Relaxed structures: Fmmm Rb2P3(001) on P42/mnm SnO2(110)

1 cell of Rb2P3(001) on 2 of SnO2(110), with [1-10] along [001]; the film is strained by +4.4% and −3.9% in the plane and +0.2% along its normal. The learned potential PET-MAD placed the film on the substrate, for up to three pairs of terminations. DFT then relaxed up to 6 Å on each side of the interface, with the rest of the substrate held and the rest of the film rigid, and the same atoms of each slab alone.

The interface (48 O, 24 P, 16 Rb and 24 Sn atoms), relaxed in r2SCAN+rVV10:
112
Lattice="6.4097 0 0 0 6.7203 0 0 0 64" pbc="T T F"
O 3.204 0 6.629
O 6.409 0 6.629
O 1.602 2.111 7.802
O 4.807 2.111 7.802
O 1.602 4.6 7.799
O 4.806 4.6 7.799
Sn 1.602 6.716 7.794
Sn 4.807 6.716 7.794
Sn 3.204 3.356 8.064
Sn 6.409 3.356 8.064
O 0.001 6.716 9.242
O 3.206 6.716 9.242
O -0.001 3.359 10.057
O 3.204 3.359 10.057
O 1.603 1.313 11.335
O 4.807 1.313 11.335
O 1.602 5.403 11.336
O 4.807 5.403 11.336
Sn 0 6.718 11.288
Sn 3.205 6.718 11.288
Sn 1.602 3.358 11.377
Sn 4.807 3.358 11.377
O 0 3.36 12.634
O 3.205 3.36 12.634
O 0 0 13.382
O 3.205 0 13.382
Sn 1.602 0 14.688
Sn 4.807 0 14.688
O 1.602 2.054 14.688
O 4.807 2.054 14.688
Sn 0 3.36 14.688
Sn 3.205 3.36 14.688
O 1.602 4.666 14.688
O 4.807 4.666 14.688
O 0 0 15.994
O 3.205 0 15.994
O 0 3.36 16.742
O 3.205 3.36 16.742
Sn 0 0 18.048
Sn 3.205 0 18.048
O 1.602 1.306 18.048
O 4.807 1.306 18.048
Sn 1.602 3.36 18.048
Sn 4.807 3.36 18.048
O 1.602 5.414 18.048
O 4.807 5.414 18.048
O 0 3.36 19.354
O 3.205 3.36 19.354
O 0 0 20.102
O 3.205 0 20.102
Sn 1.603 0 21.361
Sn 4.807 0 21.36
O 1.603 2.046 21.429
O 4.807 2.045 21.415
Sn 3.208 3.361 21.439
Sn 6.407 3.361 21.439
O 1.603 4.675 21.428
O 4.808 4.676 21.414
O 3.207 0.001 22.69
O 6.409 0.002 22.69
O 3.221 3.361 23.5
O 6.395 3.361 23.5
Sn 0 0.003 24.677
Sn 3.207 0.002 24.677
O 1.604 1.259 24.948
Sn 1.603 3.362 24.855
O 1.603 5.466 24.946
O 4.808 1.26 24.958
Sn 4.808 3.362 24.96
O 4.809 5.464 24.958
O 0.031 3.362 26.133
O 3.176 3.362 26.133
Rb 1.607 3.352 28.368
P 1.633 6.716 29.876
P 2.951 1.292 30.98
P 0.312 5.423 30.98
Rb 6.175 1.934 31.975
Rb 3.5 4.776 31.968
P 2.937 1.329 33.106
P 0.333 5.378 33.106
P 1.631 6.717 34.225
Rb 1.632 3.351 35.682
Rb 4.838 6.709 35.76
P 4.836 3.356 37.212
P 3.516 2.038 38.299
P 6.171 4.655 38.3
Rb 0.264 1.407 39.37
Rb 3.011 5.296 39.37
P 3.52 2.033 40.444
P 6.162 4.665 40.443
P 4.836 3.357 41.526
Rb 4.837 6.712 42.984
Rb 1.634 3.349 43.062
P 1.631 6.716 44.514
P 2.967 1.295 45.602
P 0.312 5.398 45.601
Rb 6.216 1.936 46.671
Rb 3.469 4.767 46.671
P 2.957 1.304 47.745
P 0.315 5.393 47.745
P 1.631 6.717 48.828
Rb 1.632 3.351 50.285
Rb 4.838 6.709 50.363
P 4.836 3.356 51.816
P 3.55 2.012 52.918
P 6.146 4.673 52.919
Rb 0.309 1.433 53.973
Rb 2.973 5.267 53.974
P 3.535 2.043 55.062
P 6.14 4.665 55.062
P 4.848 3.347 56.153
Rb 4.836 0.001 57.384

The strained slab of Fmmm Rb2P3(001) alone (24 P and 16 Rb atoms), relaxed in r2SCAN+rVV10:
40
Lattice="6.4097 0 0 0 6.7203 0 0 0 43.2" pbc="T T F"
Rb 1.634 3.358 7.346
P 1.644 6.71 8.456
P 2.971 1.288 9.559
P 0.289 5.436 9.556
Rb 6.176 1.889 10.662
Rb 3.508 4.822 10.665
P 2.916 1.346 11.711
P 0.368 5.351 11.707
P 1.629 6.72 12.803
Rb 1.629 3.354 14.26
Rb 4.836 6.711 14.338
P 4.834 3.359 15.791
P 3.514 2.04 16.877
P 6.169 4.657 16.879
Rb 0.262 1.409 17.948
Rb 3.009 5.298 17.948
P 3.518 2.035 19.022
P 6.159 4.667 19.022
P 4.834 3.359 20.105
Rb 1.631 3.351 21.64
Rb 4.834 6.714 21.562
P 1.629 6.719 23.093
P 2.964 1.297 24.18
P 0.309 5.4 24.179
Rb 6.214 1.938 25.25
Rb 3.467 4.769 25.25
P 2.954 1.307 26.323
P 0.313 5.396 26.324
P 1.629 6.72 27.406
Rb 1.629 3.354 28.864
Rb 4.836 6.711 28.942
P 4.834 3.359 30.394
P 3.548 2.014 31.496
P 6.144 4.676 31.498
Rb 0.306 1.435 32.551
Rb 2.971 5.27 32.552
P 3.533 2.045 33.641
P 6.137 4.667 33.64
P 4.846 3.349 34.731
Rb 4.834 0.003 35.962
